Relaxed structures from a DFT study of gaseous TiF4(C2H4); name: (ethylene)tetrafluorotitanium

They can include metastable forms and fragments. An ion may have rearranged or come apart. Learned potentials proposed many of the starting structures.

The neutral form of TiF4(C2H4) (2 C, 4 F, 4 H and 1 Ti atoms, singlet), relaxed in ωB97X-D3(BJ):
11
pbc="F F F"
Ti -0.161 0.334 -1.498
F -0.013 -1.414 -1.416
F -1.631 1.019 -0.83
F -0.367 0.607 -3.208
F 1.299 1.238 -1.138
C -0.51 -0.394 1.403
C 0.799 -0.197 1.288
H -1.167 0.372 1.8
H -0.969 -1.332 1.11
H 1.456 -0.968 0.898
H 1.263 0.735 1.59

The cation of TiF4(C2H4) (2 C, 4 F, 4 H and 1 Ti atoms, charge +1, doublet), relaxed in ωB97X-D3(BJ):
11
pbc="F F F"
Ti 1.294 -0.035 1.922
F 2.406 -1.348 1.812
F 2.109 1.484 1.911
F 0.275 -0.189 3.304
F 0.223 -0.09 0.448
C -1.365 -0.337 -1.054
C -0.711 0.402 -2.057
H -1.253 -1.414 -0.999
H -2.077 0.141 -0.39
H -0.06 -0.092 -2.772
H -0.841 1.478 -2.125

The anion of TiF4(C2H4) (2 C, 4 F, 4 H and 1 Ti atoms, charge -1, doublet), relaxed in ωB97X-D3(BJ):
11
pbc="F F F"
Ti 1.187 0.051 1.9
F 1.337 -1.461 2.973
F 2.047 -0.452 0.316
F 1.982 1.68 2.318
F -0.643 0.436 1.95
C -1.532 0.139 -1.247
C -0.438 -0.224 -1.904
H -1.518 0.297 -0.172
H -2.477 0.289 -1.766
H 0.507 -0.372 -1.388
H -0.453 -0.383 -2.98

The neutral form of TiF3(C2H4) (2 C, 3 F, 4 H and 1 Ti atoms, doublet), relaxed in ωB97X-D3(BJ):
10
pbc="F F F"
Ti 0.415 -1.144 -0.279
F 1.872 -1.273 0.744
F 0.398 -1.139 -2.071
F -0.92 -2.228 0.307
C -0.803 0.659 0.543
C 0.242 1.204 -0.131
H -1.766 0.497 0.07
H -0.752 0.467 1.611
H 0.15 1.493 -1.173
H 1.165 1.463 0.378

The cation of TiF3(C2H4) (2 C, 3 F, 4 H and 1 Ti atoms, charge +1, singlet), relaxed in ωB97X-D3(BJ):
10
pbc="F F F"
Ti 0.371 -1.287 0.016
F 1.945 -1.152 0.666
F 0.311 -2.037 -1.518
F -0.778 -1.879 1.135
C -0.218 0.885 -0.699
C -0.386 1.175 0.61
H 0.736 1.074 -1.196
H -1.067 0.62 -1.33
H 0.443 1.522 1.224
H -1.356 1.079 1.092

The anion of TiF3(C2H4) (2 C, 3 F, 4 H and 1 Ti atoms, charge -1, singlet), relaxed in ωB97X-D3(BJ):
10
pbc="F F F"
Ti 0.373 -0.997 -0.259
F 1.91 -1.341 0.683
F 0.259 -1.239 -2.073
F -0.762 -2.377 0.379
C -0.809 0.516 0.495
C 0.357 1.109 -0.169
H -1.787 0.594 0.019
H -0.868 0.537 1.583
H 0.201 1.629 -1.113
H 1.125 1.568 0.454
